Relaxed point defects in Y3CaInZnSe8 (R3m)

Each is one defect in a periodic cell, named by the atoms that it adds and removes. Nearby atoms may have rearranged, and its site needn't be the most stable one. Unless it was free, the lattice is the bulk crystal's, which may come from another functional.

Y in place of one Se atom (Ca4In4Se31Y13Zn4, charge +5), loosely relaxed in r2SCAN+rVV10:
56
Lattice="-8.1935 -4.7305 6.6197 0 9.4611 6.6197 -8.1935 4.7305 -6.6197" pbc="T T T"
In -8.046 4.643 -6.302
Se -10.212 3.545 -4.951
Se -6.122 3.532 -4.917
Ca -4.1 2.372 -3.195
Se -14.411 1.1 -1.527
Se -6.16 1.232 -1.517
Se -12.042 4.709 -1.514
Se -4.147 4.724 -1.521
Se -10.101 8.067 -1.506
Se -8.158 11.937 -1.527
Se -10.208 1.252 -1.413
Se -6.189 8.211 -1.411
Y -14.295 3.519 0.01
Y -10.196 10.626 0.013
Y -12.26 -0.036 0.095
Y -6.104 10.631 0.097
Y -5.935 3.432 0.166
Y -10.411 3.306 0.448
Y -8.068 7.355 0.448
Se -3.945 2.275 1.623
Se -10.121 5.839 1.621
Se -16.37 2.348 1.658
Se -8.089 2.452 1.685
Se -6.159 5.785 1.691
Se -12.496 2.262 1.82
Se -8.212 9.679 1.819
In -8.128 -0.058 2.344
In -4.005 7.079 2.345
In -12.238 7.074 2.5
Y -2.039 1.183 3.193
Ca -8.192 4.73 3.449
Ca -16.223 4.755 3.437
Ca -12.232 11.676 3.438
Zn -12.322 2.369 4.415
Zn -8.212 9.49 4.416
Se -8.073 -0.01 5.004
Se -10.263 3.515 5.047
Se -6.154 3.561 5.05
Se -4.026 7.002 5.004
Se -8.181 7.132 5.045
Se -10.051 -3.655 5.116
Se -12.301 7.095 5.075
Zn -4.181 2.406 5.377
Y -10.2 -1.118 6.492
Y -4.128 9.396 6.494
Y -8.211 2.383 6.6
Y -10.193 5.884 6.591
Y -6.17 5.93 6.599
Se -6.139 1.126 8.194
Se -8.159 4.713 8.172
Se -4.051 4.763 8.192
Se -10.071 1.048 8.313
Se -12.23 4.828 8.315
Se -10.286 8.183 8.315
Se -5.946 8.201 8.311
Zn -8.198 4.74 10.512

Y in place of one Se atom (Ca4In4Se31Y13Zn4, charge +2, atomic moments summing to 0.7 μB), relaxed in r2SCAN+rVV10:
56
Lattice="-8.1935 -4.7305 6.6197 0 9.4611 6.6197 -8.1935 4.7305 -6.6197" pbc="T T T"
In -8.048 2.755 -3.461
Se -10.223 1.247 -1.607
Se -2.063 1.218 -1.592
Se -6.252 1.312 -1.583
Se -14.39 1.249 -1.505
Se -12.217 4.799 -1.501
Se -4.15 4.792 -1.521
Se -10.268 8.195 -1.461
Se -8.271 11.872 -1.513
Se -8.274 4.839 -1.387
Y -4.116 0.079 -0.089
Y -12.341 0.043 0.016
Y -7.979 7.298 0.039
Y -10.278 3.395 0.094
Y -6.07 3.614 0.122
Y -14.37 3.522 0.164
Se -14.267 -1.13 1.615
Se -10.303 -1.13 1.629
Se -6.073 -1.12 1.622
Se -2.162 -1.139 1.697
Se -12.273 2.399 1.743
Se -4.056 2.352 1.664
Se -8.177 2.511 1.693
Se -0.075 2.463 1.717
Se -6.275 5.927 1.749
Se -2.019 5.867 1.682
Se -8.192 9.567 1.748
Se -4.165 9.604 1.68
In -11.617 6.692 2.322
In -8.201 0.028 2.511
In -4.079 7.175 2.461
Y -2.006 1.24 3.274
Ca -12.271 -2.265 3.376
Ca -16.313 4.869 3.363
Ca -8.286 4.762 3.451
Zn -12.251 2.38 4.309
Zn -8.207 9.333 4.395
Se -14.296 3.624 5.046
Se -8.138 0.067 5.116
Se -10.264 3.579 5.105
Se -6.256 3.644 5.058
Se -8.208 7.068 5.092
Se -4.148 7.091 5.094
Se -12.24 7.167 5.05
Zn -4.311 2.456 5.557
Y -10.256 -1.162 6.579
Y -14.316 6.05 6.577
Y -10.251 5.927 6.698
Y -2.08 5.954 6.687
Y -8.205 2.456 6.76
Y -6.199 5.894 6.778
Se -6.094 1.224 8.222
Se -4.076 4.71 8.229
Se -8.245 4.784 8.393
Ca -4.213 7.011 9.982
Zn -8.21 4.758 10.931

Zn in place of one Se atom (Ca4In4Se31Y12Zn5, charge +2), relaxed in r2SCAN+rVV10:
56
Lattice="-8.1935 -4.7305 6.6197 0 9.4611 6.6197 -8.1935 4.7305 -6.6197" pbc="T T T"
In -8.128 4.755 -6.136
Se -8.192 7.132 -4.939
Se -10.176 3.587 -4.848
Ca -12.258 2.374 -3.164
Ca -4.106 2.377 -3.175
Ca -8.18 9.455 -3.18
Zn -8.873 4.618 -2.311
Se -14.433 1.123 -1.514
Se -1.923 1.114 -1.493
Se -10.203 1.229 -1.494
Se -6.136 1.192 -1.496
Se -12.224 4.735 -1.512
Se -4.129 4.726 -1.515
Se -6.158 8.248 -1.518
Se -10.226 8.278 -1.514
Se -8.19 11.958 -1.484
Y -14.325 3.557 0.049
Y -2.045 3.565 0.038
Y -12.27 0.001 0.051
Y -4.079 0.016 0.075
Y -6.004 3.461 0.139
Y -8.198 7.221 0.106
Y -10.209 10.629 0.087
Y -6.135 10.615 0.053
Y -10.384 3.461 0.216
Se -10.147 5.874 1.648
Se -6.229 5.859 1.62
Se -12.38 2.316 1.74
Se -4.027 2.353 1.729
Se -8.172 2.477 1.651
Se -8.176 9.481 1.73
In -8.179 -0.005 2.379
In -12.29 7.11 2.397
In -4.085 7.101 2.401
Ca -8.178 4.746 3.419
Zn -12.306 2.347 4.337
Zn -4.076 2.367 4.336
Zn -8.179 9.482 4.328
Se -8.178 -0.013 5.023
Se -10.261 3.537 5.03
Se -6.107 3.544 5.044
Se -12.309 7.108 5.034
Se -8.18 7.132 5.049
Se -4.035 7.117 5.057
Y -8.19 2.404 6.566
Y -10.205 5.894 6.568
Y -6.153 5.908 6.576
Se -8.18 4.735 8.192
Se -10.123 1.154 8.287
Se -6.246 1.158 8.278
Se -12.248 4.846 8.293
Se -4.111 4.858 8.297
Se -10.312 8.194 8.289
Se -6.036 8.2 8.3
Se -14.299 8.25 8.296
Zn -8.19 4.724 10.583

Zn in place of one Se atom (Ca4In4Se31Y12Zn5, charge +4), loosely relaxed in r2SCAN+rVV10:
56
Lattice="-8.1935 -4.7305 6.6197 0 9.4611 6.6197 -8.1935 4.7305 -6.6197" pbc="T T T"
In -8.108 4.797 -6.121
Ca -4.059 2.454 -3.16
Ca -8.094 9.469 -3.167
Zn -10.209 3.558 -2.684
Se -10.138 1.427 -1.551
Se -12.022 4.694 -1.559
Se -1.901 1.118 -1.471
Se -6.141 1.343 -1.495
Se -10.099 8.205 -1.504
Se -8.174 11.978 -1.478
Se -14.504 1.085 -1.445
Se -4.069 4.751 -1.442
Se -6.113 8.296 -1.439
Y -4.142 0.036 -0.025
Y -10.229 10.59 -0.035
Y -12.321 0.001 0.103
Y -14.341 3.524 0.094
Y -5.847 3.485 0.293
Y -8.104 7.381 0.283
Y -10.468 3.418 0.541
Se -10.09 5.91 1.649
Se -14.296 -1.169 1.713
Se -16.346 2.412 1.712
Se -8.12 2.503 1.654
Se -6.169 5.903 1.667
Se -3.899 2.273 1.766
Se -8.174 9.669 1.762
Se -12.479 2.251 1.856
In -3.996 7.16 2.348
In -8.176 0.024 2.408
In -12.26 7.106 2.412
Ca -8.133 4.769 3.435
Zn -3.982 2.444 4.304
Zn -8.069 9.515 4.299
Zn -12.278 2.372 4.481
Se -8.098 -0.018 5.028
Se -6.06 3.511 5.007
Se -10.217 3.564 5.028
Se -4.032 7.134 5.008
Se -12.259 7.183 5.028
Se -8.185 7.187 5.014
Y -6.147 5.91 6.486
Y -8.148 2.415 6.569
Y -10.175 5.925 6.572
Y -10.169 -1.153 6.678
Y -14.279 5.963 6.679
Se -6.17 1.139 8.235
Se -8.13 4.765 8.167
Se -4.095 4.806 8.182
Se -6.086 8.238 8.188
Se -10.296 8.27 8.248
Se -2.047 8.276 8.226
Se -10.051 1.165 8.308
Se -12.211 4.915 8.314
Ca -4.477 6.873 10.003
Zn -8.284 4.673 10.539

Zn in place of one Y atom (Ca4In4Se32Y11Zn5, charge -1), relaxed in r2SCAN+rVV10:
56
Lattice="-8.1935 -4.7305 6.6197 0 9.4611 6.6197 -8.1935 4.7305 -6.6197" pbc="T T T"
In -8.194 4.838 -4.267
Ca -8.161 9.435 -3.268
Ca -12.332 2.386 -3.225
Ca -4.094 2.385 -3.242
Se -10.252 1.181 -1.591
Se -6.153 1.173 -1.599
Se -2.05 1.16 -1.599
Se -8.206 4.724 -1.595
Se -4.076 4.752 -1.578
Se -10.253 8.264 -1.615
Se -6.134 8.263 -1.569
Se -8.193 11.837 -1.622
Se -14.355 1.271 -1.537
Se -12.371 4.703 -1.544
Zn -14.155 3.48 -0.051
Y -12.333 0.09 -0.006
Y -4.099 0.053 -0.006
Y -10.345 3.528 -0.007
Y -6.095 3.518 -0.027
Y -8.207 7.14 -0.023
Y -10.191 10.614 -0.024
Y -6.198 10.627 -0.031
Se -12.334 2.386 1.649
Se -8.196 2.46 1.59
Se -10.172 5.878 1.619
Se -6.228 5.859 1.614
Se -4.071 2.367 1.667
Se -8.193 9.456 1.656
In -12.374 7.053 2.353
In -4.091 7.1 2.385
In -8.213 0.015 2.486
Ca -8.21 4.717 3.378
Zn -12.302 2.369 4.177
Zn -4.121 2.3 4.275
Zn -8.214 9.47 4.255
Se -10.25 3.516 5.044
Se -6.138 3.552 5.025
Se -12.297 7.1 5.023
Se -8.192 7.104 5.018
Se -4.102 7.09 5.033
Se -8.078 -0.075 5.078
Y -10.238 -1.221 6.59
Y -8.162 2.367 6.593
Y -10.194 5.884 6.594
Y -6.2 5.883 6.614
Se -8.027 -2.215 8.104
Se -6.184 0.967 8.122
Se -10.161 1.128 8.238
Se -12.294 4.835 8.23
Se -4.095 4.821 8.233
Se -14.281 8.223 8.237
Se -10.318 8.231 8.215
Se -6.093 8.243 8.213
Se -2.118 8.231 8.236
Se -8.189 4.7 8.283
Zn -8.139 4.784 10.901

In in place of one Se atom (Ca4In5Se31Y12Zn4, charge +1), loosely relaxed in r2SCAN+rVV10:
56
Lattice="-8.1935 -4.7305 6.6197 0 9.4611 6.6197 -8.1935 4.7305 -6.6197" pbc="T T T"
In -8.193 4.69 -4.37
Ca -8.194 9.406 -3.256
In -8.19 3.661 -1.791
Se -10.093 1.427 -1.609
Se -6.293 1.429 -1.61
Se -12.146 4.729 -1.481
Se -4.242 4.729 -1.483
Se -10.196 8.201 -1.544
Se -6.189 8.201 -1.545
Y -8.192 7.258 0.157
Y -10.426 3.505 0.401
Y -5.956 3.505 0.403
Se -8.191 2.443 1.744
Se -10.136 5.931 1.706
Se -6.249 5.931 1.707
Se -8.191 9.576 1.662
Se -12.444 2.262 1.752
Se -3.941 2.263 1.754
In -12.339 7.152 2.336
In -4.045 7.153 2.338
In -8.192 -0.046 2.413
Ca -12.31 -2.253 3.333
Ca -4.078 -2.256 3.336
Ca -8.193 4.746 3.467
Zn -8.193 9.442 4.228
Zn -12.314 2.338 4.358
Zn -4.072 2.336 4.359
Se -10.255 -3.518 4.937
Se -6.131 -3.518 4.94
Se -8.193 0.023 5.033
Se -12.243 7.116 4.955
Se -4.144 7.117 4.956
Se -10.276 3.537 5.056
Se -6.109 3.538 5.056
Se -8.192 7.148 5.051
Y -14.35 5.934 6.51
Y -2.034 5.931 6.51
Y -12.273 9.528 6.487
Y -4.108 9.529 6.49
Y -10.256 -1.218 6.564
Y -6.13 -1.218 6.564
Y -8.192 2.428 6.627
Y -10.203 5.901 6.612
Y -6.182 5.901 6.614
Se -14.149 8.245 8.04
Se -2.236 8.24 8.047
Se -8.192 -2.266 8.149
Se -10.161 1.109 8.224
Se -6.225 1.108 8.227
Se -12.318 4.878 8.231
Se -4.065 4.877 8.232
Se -10.332 8.289 8.174
Se -6.051 8.291 8.173
Se -8.193 4.755 8.27
Zn -8.192 4.744 10.839
Se -8.194 2.382 11.575

In in place of one Se atom (Ca4In5Se31Y12Zn4, charge +3), relaxed in r2SCAN+rVV10:
56
Lattice="-8.1935 -4.7305 6.6197 0 9.4611 6.6197 -8.1935 4.7305 -6.6197" pbc="T T T"
In -8.16 4.754 -6.361
Se -10.186 3.574 -4.936
Se -6.206 3.586 -4.914
Se -8.186 7.034 -4.918
Ca -12.257 2.38 -3.18
Ca -4.142 2.418 -3.169
Ca -8.165 9.409 -3.174
In -8.437 4.622 -2.847
Se -14.442 1.124 -1.545
Se -1.931 1.12 -1.535
Se -10.221 1.257 -1.474
Se -6.17 1.261 -1.476
Se -12.207 4.707 -1.491
Se -4.148 4.722 -1.459
Se -10.178 8.215 -1.485
Se -6.175 8.245 -1.452
Se -8.192 11.954 -1.533
Y -4.117 0.017 0.036
Y -10.242 10.611 0.031
Y -12.283 0.014 0.064
Y -14.315 3.552 0.055
Y -2.051 3.55 0.06
Y -6.143 10.645 0.065
Y -10.434 3.435 0.277
Y -5.93 3.436 0.279
Y -8.18 7.319 0.267
Se -8.185 2.476 1.669
Se -10.147 5.866 1.66
Se -6.225 5.864 1.671
Se -12.408 2.299 1.784
Se -3.96 2.284 1.78
Se -8.197 9.601 1.777
In -8.188 -0.018 2.393
In -12.3 7.113 2.402
In -4.063 7.118 2.38
Ca -8.195 4.734 3.449
Zn -12.319 2.347 4.404
Zn -4.067 2.344 4.401
Zn -8.196 9.495 4.395
Se -8.183 -0.042 5.045
Se -6.104 3.526 5.043
Se -12.329 7.131 5.049
Se -8.195 7.143 5.048
Se -4.055 7.122 5.038
Se -10.277 3.529 5.053
Y -8.188 2.39 6.569
Y -10.225 5.905 6.568
Y -6.163 5.901 6.56
Se -8.19 4.737 8.152
Se -10.109 1.135 8.305
Se -6.247 1.138 8.288
Se -12.265 4.874 8.311
Se -4.113 4.856 8.283
Se -10.335 8.204 8.296
Se -6.046 8.199 8.286
Zn -8.207 4.718 10.507

In in place of one Se atom (Ca4In5Se31Y12Zn4, charge +2, atomic moments summing to 0.6 μB), loosely relaxed in r2SCAN+rVV10:
56
Lattice="-8.1935 -4.7305 6.6197 0 9.4611 6.6197 -8.1935 4.7305 -6.6197" pbc="T T T"
In -8.193 4.738 -4.549
Ca -8.192 9.445 -3.228
In -8.195 3.449 -1.969
Se -10.114 1.376 -1.593
Se -6.271 1.377 -1.595
Se -12.151 4.727 -1.501
Se -4.234 4.728 -1.501
Se -10.188 8.204 -1.532
Se -6.196 8.205 -1.53
Y -8.192 7.307 0.203
Y -10.469 3.507 0.383
Y -5.916 3.507 0.38
Se -12.463 2.278 1.75
Se -3.922 2.278 1.749
Se -8.192 2.476 1.666
Se -10.142 5.924 1.689
Se -6.244 5.923 1.69
Se -8.192 9.617 1.692
In -12.34 7.154 2.346
In -4.045 7.154 2.346
In -8.192 -0.018 2.374
Ca -12.275 -2.283 3.36
Ca -4.112 -2.284 3.359
Ca -8.193 4.735 3.452
Zn -8.191 9.387 4.239
Zn -12.316 2.351 4.368
Zn -4.069 2.351 4.368
Se -10.234 -3.526 4.98
Se -6.15 -3.526 4.979
Se -8.193 0.052 4.998
Se -10.278 3.54 5.046
Se -6.107 3.54 5.047
Se -12.249 7.128 4.974
Se -4.138 7.128 4.974
Se 0.001 7.134 4.992
Se -8.193 7.121 5.052
Y -10.246 -1.184 6.544
Y -6.139 -1.185 6.544
Y -14.344 5.926 6.513
Y -2.042 5.925 6.511
Y -12.292 9.525 6.52
Y -4.09 9.526 6.521
Y -8.193 2.441 6.622
Y -10.207 5.895 6.617
Y -6.177 5.896 6.617
Se -14.177 8.239 8.121
Se -2.208 8.235 8.121
Se -8.193 -2.23 8.19
Se -10.156 1.119 8.229
Se -6.229 1.118 8.229
Se -12.32 4.881 8.239
Se -4.063 4.881 8.238
Se -10.334 8.292 8.182
Se -6.051 8.293 8.181
Se -8.191 4.758 8.272
Zn -8.191 4.744 10.818

In in place of one Zn atom (Ca4In5Se32Y12Zn3, charge +1), relaxed in r2SCAN+rVV10:
56
Lattice="-8.1935 -4.7305 6.6197 0 9.4611 6.6197 -8.1935 4.7305 -6.6197" pbc="T T T"
In -8.192 4.738 -4.199
Ca -12.225 2.404 -3.251
Ca -4.159 2.404 -3.251
Ca -8.192 9.386 -3.249
Se -14.273 1.223 -1.593
Se -10.22 1.177 -1.581
Se -6.166 1.177 -1.582
Se -2.112 1.223 -1.591
Se -8.193 4.727 -1.578
Se -12.28 4.755 -1.585
Se -4.106 4.755 -1.585
Se -10.255 8.256 -1.581
Se -6.13 8.255 -1.579
Se -8.193 11.747 -1.592
Y -12.236 0.049 0.018
Y -4.149 0.05 0.018
Y -10.285 3.522 -0.012
Y -6.1 3.521 -0.012
Y -14.265 3.572 0.016
Y -2.121 3.572 0.017
Y -8.193 7.142 -0.008
Y -10.222 10.568 0.017
Y -6.163 10.568 0.018
Se -8.192 2.469 1.615
Se -10.161 5.861 1.619
Se -6.224 5.86 1.62
Se -12.285 2.367 1.669
Se -4.1 2.367 1.669
Se -8.192 9.449 1.671
In -8.192 0.017 2.384
In -12.279 7.098 2.384
In -4.105 7.098 2.383
Ca -8.193 4.73 3.379
Zn -12.29 2.366 4.241
Zn -4.095 2.366 4.241
Zn -8.193 9.466 4.242
Se -8.193 -0.036 5.03
Se -10.254 3.539 5.022
Se -6.131 3.538 5.022
Se -12.324 7.112 5.029
Se -8.193 7.114 5.015
Se -4.062 7.112 5.029
Y -8.192 2.386 6.55
Y -10.221 5.904 6.543
Y -6.164 5.904 6.543
Se -8.192 -2.291 8.178
Se -8.191 4.733 8.211
Se -14.282 8.242 8.181
Se -2.103 8.242 8.181
Se -10.141 1.161 8.253
Se -6.244 1.161 8.254
Se -12.254 4.836 8.25
Se -4.13 4.836 8.25
Se -10.308 8.199 8.252
Se -6.077 8.199 8.251
In -8.193 4.728 10.843

Y in place of one Ca atom (Ca7In8Se64Y25Zn8, charge +1), loosely relaxed in r2SCAN+rVV10:
112
Lattice="-8.1935 -4.7305 -13.2393 0 -9.4611 13.2393 -8.1935 4.7305 13.2393" pbc="T T T"
In -8.19 -4.73 -10.867
Se -8.196 -4.732 -8.216
Se -8.198 -6.975 -4.98
Se -10.138 -3.614 -4.979
Se -6.248 -3.608 -4.975
In -8.19 -9.481 -4.205
In -12.305 -2.354 -4.204
In -4.076 -2.354 -4.205
Y -8.193 -4.732 -3.234
Se -8.197 -9.443 -1.572
Se -10.216 -5.898 -1.636
Se -6.169 -5.901 -1.64
Se -12.274 -2.377 -1.572
Se -8.194 -2.396 -1.639
Se -4.118 -2.378 -1.572
Y -8.193 -7.048 0.024
Y -10.199 -3.571 0.024
Y -6.19 -3.576 0.02
Se -8.198 -11.725 1.613
Se -10.17 -8.321 1.607
Se -6.215 -8.315 1.61
Se -12.29 -4.648 1.607
Se -4.104 -4.649 1.606
Se -14.251 -1.239 1.612
Se -10.307 -1.226 1.609
Se -6.077 -1.232 1.605
Se -2.133 -1.232 1.615
Se -8.195 -4.731 1.678
In -12.307 -7.106 2.41
In -4.073 -7.107 2.41
In -8.189 0.024 2.41
Ca -8.193 -9.458 3.385
Ca -12.286 -2.366 3.385
Ca -4.099 -2.367 3.384
Zn -8.192 -4.729 4.269
Se -10.262 -10.656 5.034
Se -6.125 -10.658 5.032
Se -12.293 -7.097 5.044
Se -8.195 -7.083 5.033
Se -4.099 -7.097 5.043
Se -14.36 -3.557 5.034
Se -10.232 -3.555 5.033
Se -6.154 -3.553 5.036
Se -2.027 -3.56 5.031
Se -12.293 0.025 5.032
Se -8.196 -0.002 5.043
Se -4.096 0.024 5.031
Y -8.194 -11.766 6.571
Y -10.194 -8.302 6.605
Y -6.197 -8.305 6.601
Y -12.288 -4.675 6.605
Y -4.097 -4.676 6.605
Y -14.287 -1.212 6.57
Y -10.291 -1.214 6.601
Y -6.098 -1.211 6.605
Y -2.103 -1.214 6.566
Se -12.287 -9.368 8.238
Se -4.109 -9.369 8.237
Se -14.255 -5.958 8.238
Se -10.324 -5.96 8.236
Se -6.06 -5.966 8.233
Se -2.128 -5.952 8.241
Se -8.197 -2.267 8.233
Se -10.166 1.125 8.237
Se -6.218 1.132 8.241
Se -8.195 -9.48 8.272
Se -12.308 -2.356 8.272
Se -4.08 -2.356 8.272
In -8.19 -4.729 9.008
Ca -12.288 -7.096 10.009
Ca -4.097 -7.096 10.009
Ca -8.192 -0.001 10.009
Zn -8.193 -9.458 10.843
Zn -12.284 -2.369 10.842
Zn -4.1 -2.368 10.842
Se -10.225 -8.3 11.647
Se -6.162 -8.298 11.65
Se -2.035 -8.288 11.65
Se -12.3 -4.707 11.647
Se -8.196 -4.732 11.65
Se -4.089 -4.707 11.648
Se -10.266 -1.187 11.65
Se -6.119 -1.188 11.647
Se -8.194 2.381 11.65
Se -14.351 -8.286 11.652
Y -12.292 -9.4 13.221
Y -4.094 -9.4 13.221
Y -14.288 -5.946 13.221
Y -10.294 -5.944 13.208
Y -6.096 -5.941 13.211
Y -2.103 -5.949 13.218
Y -8.192 -2.308 13.211
Y -10.187 1.155 13.22
Y -6.202 1.153 13.217
Se -8.198 -6.991 14.845
Se -10.151 -3.605 14.844
Se -6.232 -3.599 14.847
Se -12.289 -7.094 14.898
Se -4.101 -7.095 14.898
Se -8.194 -0.004 14.898
Ca -8.192 -4.73 16.628
Zn -12.272 -7.085 17.476
Zn -4.114 -7.086 17.476
Zn -8.193 -0.019 17.476
Se -10.249 -5.917 18.279
Se -6.138 -5.919 18.277
Se -8.195 -2.356 18.277
Y -8.193 -7.041 19.849
Y -10.194 -3.575 19.848
Y -6.197 -3.578 19.845
Se -8.195 -4.732 21.524
Zn -8.193 -4.73 24.103

In in place of one Ca atom (Ca7In9Se64Y24Zn8, charge +1), loosely relaxed in r2SCAN+rVV10:
112
Lattice="-8.1935 -4.7305 -13.2393 0 -9.4611 13.2393 -8.1935 4.7305 13.2393" pbc="T T T"
In -8.191 -4.729 -10.868
Se -8.195 -4.731 -8.226
Se -8.196 -6.895 -4.918
Se -10.07 -3.652 -4.918
Se -6.314 -3.647 -4.917
In -8.19 -9.424 -4.207
In -12.256 -2.381 -4.207
In -4.125 -2.382 -4.208
In -8.192 -4.73 -3.153
Se -10.191 -5.885 -1.654
Se -6.193 -5.89 -1.657
Se -8.196 -2.42 -1.656
Se -8.196 -9.448 -1.573
Se -12.278 -2.376 -1.574
Se -4.115 -2.377 -1.574
Y -8.192 -7.051 0.023
Y -10.201 -3.571 0.022
Y -6.19 -3.575 0.018
Se -8.197 -11.722 1.613
Se -10.173 -8.326 1.61
Se -6.212 -8.32 1.614
Se -12.294 -4.647 1.61
Se -4.099 -4.646 1.61
Se -14.252 -1.238 1.614
Se -10.309 -1.223 1.613
Se -6.075 -1.229 1.61
Se -2.133 -1.233 1.615
Se -8.195 -4.731 1.675
In -12.305 -7.105 2.413
In -4.075 -7.104 2.413
In -8.189 0.023 2.413
Ca -8.193 -9.461 3.388
Ca -12.29 -2.364 3.388
Ca -4.096 -2.364 3.388
Zn -8.192 -4.73 4.271
Se -10.263 -10.66 5.044
Se -6.123 -10.662 5.041
Se -12.3 -7.102 5.044
Se -8.195 -7.086 5.034
Se -4.092 -7.102 5.045
Se -14.365 -3.557 5.043
Se -10.233 -3.554 5.032
Se -6.153 -3.551 5.035
Se -2.022 -3.558 5.04
Se -12.296 0.028 5.041
Se -8.196 0.005 5.045
Se -4.093 0.028 5.041
Y -8.193 -11.776 6.572
Y -10.195 -8.304 6.605
Y -6.195 -8.307 6.602
Y -12.29 -4.677 6.605
Y -4.095 -4.676 6.605
Y -14.295 -1.207 6.57
Y -10.292 -1.211 6.601
Y -6.096 -1.208 6.605
Y -2.093 -1.208 6.567
Se -12.284 -9.38 8.24
Se -4.11 -9.38 8.24
Se -10.324 -5.962 8.236
Se -6.061 -5.967 8.233
Se -14.267 -5.949 8.241
Se -2.117 -5.944 8.244
Se -8.196 -2.264 8.231
Se -10.18 1.13 8.24
Se -6.205 1.136 8.243
Se -8.195 -9.476 8.266
Se -12.306 -2.357 8.265
Se -4.082 -2.356 8.267
In -8.19 -4.729 9.003
Ca -12.291 -7.096 10.006
Ca -4.095 -7.096 10.006
Ca -8.192 0.002 10.005
Zn -8.193 -9.459 10.819
Zn -12.287 -2.367 10.816
Zn -4.097 -2.366 10.818
Se -10.221 -8.3 11.645
Se -6.166 -8.298 11.647
Se -12.3 -4.702 11.645
Se -8.196 -4.734 11.641
Se -4.089 -4.702 11.646
Se -10.271 -1.189 11.646
Se -6.114 -1.19 11.645
Se -14.349 -8.284 11.656
Se -2.037 -8.286 11.653
Se -8.195 2.378 11.654
Y -12.291 -9.406 13.221
Y -4.095 -9.406 13.22
Y -14.29 -5.942 13.22
Y -10.289 -5.94 13.205
Y -6.1 -5.938 13.207
Y -2.099 -5.945 13.217
Y -8.192 -2.315 13.207
Y -10.193 1.156 13.219
Y -6.197 1.155 13.217
Se -8.196 -6.992 14.845
Se -10.155 -3.603 14.845
Se -6.229 -3.599 14.849
Se -12.285 -7.092 14.894
Se -4.105 -7.093 14.894
Se -8.195 -0.007 14.893
Ca -8.193 -4.729 16.63
Zn -12.27 -7.084 17.472
Zn -4.116 -7.084 17.472
Zn -8.193 -0.023 17.472
Se -10.253 -5.918 18.279
Se -6.134 -5.92 18.276
Se -8.196 -2.353 18.278
Y -8.193 -7.034 19.859
Y -10.188 -3.578 19.859
Y -6.202 -3.58 19.854
Se -8.195 -4.73 21.539
Zn -8.192 -4.73 24.111

Zn in place of one In atom (Ca8In7Se64Y24Zn9, charge -1), relaxed in r2SCAN+rVV10:
112
Lattice="-8.1935 -4.7305 -13.2393 0 -9.4611 13.2393 -8.1935 4.7305 13.2393" pbc="T T T"
Zn -8.192 -4.729 -10.874
Se -8.194 -4.729 -8.287
Se -8.197 -6.998 -5.017
Se -10.162 -3.597 -5.016
Se -6.222 -3.592 -5.012
In -8.19 -9.457 -4.234
In -12.288 -2.36 -4.234
In -4.093 -2.36 -4.235
Ca -8.193 -4.728 -3.241
Se -8.195 -9.461 -1.595
Se -10.257 -5.919 -1.596
Se -6.13 -5.922 -1.598
Se -12.291 -2.366 -1.595
Se -4.102 -2.368 -1.596
Se -8.195 -2.345 -1.599
Y -8.193 -7.041 -0.025
Y -10.194 -3.573 -0.027
Y -6.196 -3.575 -0.03
Se -8.194 -11.823 1.609
Se -10.16 -8.332 1.605
Se -6.225 -8.327 1.608
Se -12.295 -4.629 1.604
Se -4.1 -4.63 1.603
Se -14.337 -1.183 1.609
Se -10.322 -1.228 1.607
Se -6.063 -1.234 1.604
Se -2.049 -1.181 1.609
Se -8.195 -4.729 1.651
In -12.287 -7.092 2.377
In -4.093 -7.092 2.378
In -8.191 0.006 2.378
Ca -8.192 -9.517 3.345
Ca -12.339 -2.333 3.345
Ca -4.047 -2.333 3.345
Zn -8.192 -4.727 4.24
Se -10.26 -10.645 5.025
Se -6.124 -10.647 5.022
Se -12.293 -7.097 5.025
Se -8.195 -7.095 4.996
Se -4.098 -7.096 5.025
Se -14.351 -3.559 5.024
Se -2.034 -3.561 5.021
Se -10.243 -3.545 4.996
Se -6.142 -3.543 4.998
Se -12.285 0.023 5.022
Se -8.195 0 5.025
Se -4.103 0.023 5.021
Y -2.056 -1.184 6.548
Y -8.192 -11.819 6.554
Y -10.185 -8.304 6.589
Y -6.205 -8.307 6.586
Y -12.286 -4.666 6.59
Y -4.098 -4.665 6.59
Y -14.333 -1.182 6.552
Y -10.299 -1.216 6.586
Y -6.09 -1.214 6.589
Se -12.29 -9.358 8.22
Se -4.103 -9.358 8.22
Se -14.253 -5.962 8.221
Se -10.317 -5.957 8.221
Se -6.066 -5.962 8.218
Se -2.131 -5.957 8.224
Se -8.196 -2.267 8.217
Se -10.16 1.128 8.222
Se -6.225 1.133 8.224
Se -8.194 -9.482 8.259
Se -12.311 -2.351 8.26
Se -4.077 -2.351 8.26
In -8.19 -4.726 9.005
Ca -12.281 -7.088 10.003
Ca -4.103 -7.088 10.004
Ca -8.192 -0.006 10.004
Zn -8.191 -9.446 10.855
Zn -12.277 -2.367 10.855
Zn -4.108 -2.368 10.856
Se -14.344 -8.279 11.623
Se -2.041 -8.282 11.621
Se -8.196 -4.731 11.639
Se -8.195 2.377 11.621
Se -10.243 -8.301 11.656
Se -6.142 -8.298 11.659
Se -12.313 -4.717 11.657
Se -4.074 -4.718 11.658
Se -10.26 -1.164 11.659
Se -6.126 -1.165 11.658
Y -12.339 -9.426 13.246
Y -4.047 -9.428 13.246
Y -14.334 -5.971 13.247
Y -2.053 -5.975 13.245
Y -10.299 -5.943 13.198
Y -6.09 -5.94 13.201
Y -8.192 -2.302 13.203
Y -10.188 1.214 13.246
Y -6.202 1.213 13.245
Se -8.196 -6.993 14.837
Se -10.158 -3.6 14.839
Se -6.226 -3.594 14.841
Se -12.283 -7.09 14.892
Se -4.105 -7.091 14.892
Se -8.195 -0.005 14.892
Ca -8.192 -4.727 16.613
Zn -12.293 -7.094 17.465
Zn -4.09 -7.094 17.465
Zn -8.191 0.01 17.464
Se -10.255 -5.918 18.261
Se -6.13 -5.92 18.258
Se -8.194 -2.344 18.258
Y -8.193 -7.039 19.833
Y -10.193 -3.572 19.832
Y -6.196 -3.575 19.829
Se -8.194 -4.728 21.512
Zn -8.191 -4.727 24.111
